Relaxed surfaces of PtNiCo4 (C2)

Miller indices refer to the conventional cell with roughly a = 4.4 Å, b = 7.6 Å, c = 8.2 Å, beta = 90.3°. A slab's termination, or an adsorbate's site, needn't be the most stable one. Unless it was free, the lattice is the bulk crystal's, which may come from another functional.

A (001) slab (16 Co, 4 Ni and 4 Pt atoms, net moment 34.2 μB), relaxed in r2SCAN:
24
Lattice="4.4149 0 0 -2.2075 3.8171 0 0 0 28.5181" pbc="T T F"
Pt 0.699 0.003 7.071
Co 2.905 1.272 7.23
Ni 0.7 2.545 7.159
Co -0.761 2.53 9.143
Co 1.436 1.288 9.173
Co 1.417 3.812 9.166
Co 2.896 1.296 11.096
Co 0.677 2.52 11.121
Co -1.483 3.816 11.117
Co 1.446 1.282 13.147
Pt 3.633 0 13.174
Ni -0.763 2.538 13.174
Pt 0.782 0 15.344
Ni 0.763 2.538 15.344
Co 2.969 1.282 15.371
Co 1.519 1.296 17.423
Co -0.677 2.52 17.397
Co 1.483 3.816 17.401
Co 2.979 1.288 19.345
Co 0.761 2.53 19.375
Co -1.417 3.812 19.353
Co 1.51 1.272 21.288
Pt 3.716 0.003 21.447
Ni -0.7 2.545 21.359
